Relaxed structures: Fm-3m La(100) on P63mc BeO(10-10)

5 cells of La(100) on 6 of BeO(10-10), with [001] along [1-210]; the film is strained by +2.3% and −0.3% in the plane and −2.5% along its normal. The learned potential PET-MAD placed the film on the substrate, for up to three pairs of terminations. DFT then relaxed up to 6 Å on each side of the interface, with the rest of the substrate held and the rest of the film rigid, and the same atoms of each slab alone.

The interface (Be84La25O84), relaxed in r2SCAN+rVV10:
193
Lattice="-5.3774 0 0 -2.6887 -13.0987 0 0 0 40.32" pbc="T T F"
O -5.379 -10.356 6.517
O -2.69 -10.356 6.517
O -5.379 -5.989 6.517
O -2.69 -5.989 6.517
O -5.379 -1.623 6.517
O -2.69 -1.623 6.517
Be -5.379 -8.872 6.739
Be -2.69 -8.872 6.739
Be -5.379 -4.506 6.739
Be -2.69 -4.506 6.739
Be -5.379 -0.14 6.739
Be -2.69 -0.14 6.739
O -6.724 -12.56 7.216
O -4.035 -12.56 7.216
Be -6.723 -10.902 7.151
Be -4.034 -10.902 7.151
O -6.724 -8.194 7.216
O -4.035 -8.194 7.216
Be -4.034 -6.535 7.151
Be -1.345 -6.535 7.151
O -4.035 -3.828 7.216
O -1.346 -3.828 7.216
Be -4.034 -2.169 7.151
Be -1.345 -2.169 7.151
O -6.723 -10.377 8.809
O -4.034 -10.377 8.809
Be -6.722 -8.747 8.84
Be -4.033 -8.747 8.84
O -4.034 -6.01 8.809
O -1.345 -6.01 8.809
Be -4.033 -4.381 8.84
Be -1.344 -4.381 8.84
O -4.034 -1.644 8.809
O -1.345 -1.644 8.809
Be -4.033 -0.015 8.84
Be -1.344 -0.015 8.84
O -5.377 -12.562 9.567
O -2.689 -12.562 9.567
Be -5.378 -10.906 9.561
Be -2.689 -10.906 9.561
O -5.377 -8.195 9.567
O -2.689 -8.195 9.567
Be -5.378 -6.539 9.561
Be -2.689 -6.539 9.561
O -5.377 -3.829 9.567
O -2.689 -3.829 9.567
Be -5.378 -2.173 9.561
Be -2.689 -2.173 9.561
O -5.377 -10.383 11.122
O -2.689 -10.383 11.122
Be -5.377 -8.733 11.122
Be -2.689 -8.733 11.122
O -5.377 -6.016 11.122
O -2.689 -6.016 11.122
Be -5.377 -4.366 11.122
Be -2.689 -4.366 11.122
O -5.377 -1.65 11.122
O -2.689 -1.65 11.122
Be -2.689 0 11.122
Be 0 0 11.122
O -6.722 -12.566 11.898
O -4.033 -12.566 11.898
Be -6.722 -10.916 11.898
Be -4.033 -10.916 11.898
O -6.722 -8.2 11.898
O -4.033 -8.2 11.898
Be -4.033 -6.549 11.898
Be -1.344 -6.549 11.898
O -4.033 -3.833 11.898
O -1.344 -3.833 11.898
Be -4.033 -2.183 11.898
Be -1.344 -2.183 11.898
O -6.722 -10.383 13.45
O -4.033 -10.383 13.45
Be -6.722 -8.733 13.45
Be -4.033 -8.733 13.45
O -4.033 -6.016 13.45
O -1.344 -6.016 13.45
Be -4.033 -4.366 13.45
Be -1.344 -4.366 13.45
O -4.033 -1.65 13.45
O -1.344 -1.65 13.45
Be -4.033 0 13.45
Be -1.344 0 13.45
O -5.377 -12.566 14.226
O -2.689 -12.566 14.226
Be -5.377 -10.916 14.226
Be -2.689 -10.916 14.226
O -5.377 -8.2 14.226
O -2.689 -8.2 14.226
Be -5.377 -6.549 14.226
Be -2.689 -6.549 14.226
O -5.377 -3.833 14.226
O -2.689 -3.833 14.226
Be -5.377 -2.183 14.226
Be -2.689 -2.183 14.226
O -5.377 -10.383 15.779
O -2.689 -10.383 15.779
Be -5.377 -8.733 15.779
Be -2.689 -8.733 15.779
O -5.377 -6.016 15.779
O -2.689 -6.016 15.779
Be -5.377 -4.366 15.779
Be -2.689 -4.366 15.779
O -5.377 -1.65 15.779
O -2.689 -1.65 15.779
Be -2.689 0 15.779
Be 0 0 15.779
O -6.722 -12.566 16.555
O -4.033 -12.566 16.555
Be -6.722 -10.916 16.555
Be -4.033 -10.916 16.555
O -6.722 -8.2 16.555
O -4.033 -8.2 16.555
Be -4.033 -6.549 16.555
Be -1.344 -6.549 16.555
O -4.033 -3.833 16.555
O -1.344 -3.833 16.555
Be -4.033 -2.183 16.555
Be -1.344 -2.183 16.555
Be -6.713 -13.089 18.108
Be -4.042 -13.089 18.108
O -6.714 -10.383 18.113
O -4.041 -10.382 18.113
Be -6.712 -8.729 18.114
Be -4.043 -8.728 18.114
O -4.043 -6.017 18.112
O -1.335 -6.018 18.112
Be -4.041 -4.369 18.113
Be -1.337 -4.369 18.112
O -4.038 -1.648 18.11
O -1.34 -1.648 18.11
O -2.688 -8.193 18.85
Be -2.689 -6.556 18.85
Be -2.689 -2.187 18.846
O -5.377 -12.561 18.89
O -2.689 -12.562 18.851
Be -5.377 -10.919 18.899
Be -2.689 -10.912 18.854
O -5.378 -8.203 18.902
Be -5.377 -6.565 18.898
O -5.378 -3.835 18.898
O -2.688 -3.824 18.853
Be -5.377 -2.203 18.858
Be -2.689 -13.061 20.397
O -2.688 -10.371 20.406
Be -2.689 -8.717 20.41
O -2.689 -6.002 20.391
Be -2.689 -4.365 20.417
O -2.689 -1.636 20.419
Be -5.377 -13.08 20.512
O -5.377 -10.386 20.517
Be -5.377 -8.724 20.546
O -5.378 -6.008 20.521
Be -5.377 -4.36 20.543
O -5.378 -1.633 20.481
Be -6.764 -10.982 21.147
Be -3.989 -10.982 21.148
Be -3.987 -6.612 21.136
Be -1.39 -6.612 21.131
Be -4.015 -2.259 21.059
Be -1.363 -2.261 21.05
O -6.749 -12.553 21.176
O -4.006 -12.553 21.178
O -6.754 -8.173 21.178
O -4 -8.173 21.177
O -4.001 -3.797 21.178
O -1.377 -3.797 21.18
La -5.369 -0.205 23.333
La -2.694 -8.584 23.46
La -2.695 -3.867 23.49
La -5.365 -10.987 24.118
La -5.38 -6.188 24.121
La -2.677 -0.834 26.027
La -2.685 -5.994 26.331
La -5.387 -3.384 26.253
La -2.681 -11.317 26.363
La -5.368 -8.654 26.445
La -5.378 -11.258 28.834
La -2.689 -8.638 28.834
La -5.378 -6.018 28.834
La -2.689 -3.398 28.834
La -5.378 -0.779 28.834
La -2.696 -11.272 31.551
La -5.385 -8.652 31.551
La -2.696 -6.033 31.551
La -5.385 -3.413 31.551
La -2.696 -0.793 31.551
La -5.39 -11.279 33.891
La -2.702 -8.66 33.891
La -5.39 -6.04 33.891
La -2.701 -3.42 33.891
La -5.39 -0.8 33.891

The strained slab of Fm-3m La(100) alone (La25), relaxed in r2SCAN+rVV10:
25
Lattice="-5.3774 0 0 -2.6887 -13.0987 0 0 0 24" pbc="T T F"
La -5.37 -11.414 7.109
La -2.684 -8.804 7.113
La -5.369 -6.173 7.113
La -2.681 -3.559 7.108
La -5.371 -0.942 7.115
La -2.682 -11.413 9.483
La -5.369 -8.802 9.486
La -2.682 -6.174 9.485
La -5.37 -3.559 9.482
La -2.681 -0.939 9.485
La -5.368 -11.418 12.01
La -2.679 -8.798 12.01
La -5.368 -6.178 12.01
La -2.679 -3.558 12.01
La -5.368 -0.939 12.01
La -2.686 -11.432 14.727
La -5.375 -8.812 14.727
La -2.686 -6.192 14.727
La -5.375 -3.573 14.727
La -2.686 -0.953 14.727
La -5.38 -11.439 17.067
La -2.691 -8.819 17.067
La -5.38 -6.2 17.067
La -2.691 -3.58 17.067
La -5.38 -0.96 17.067
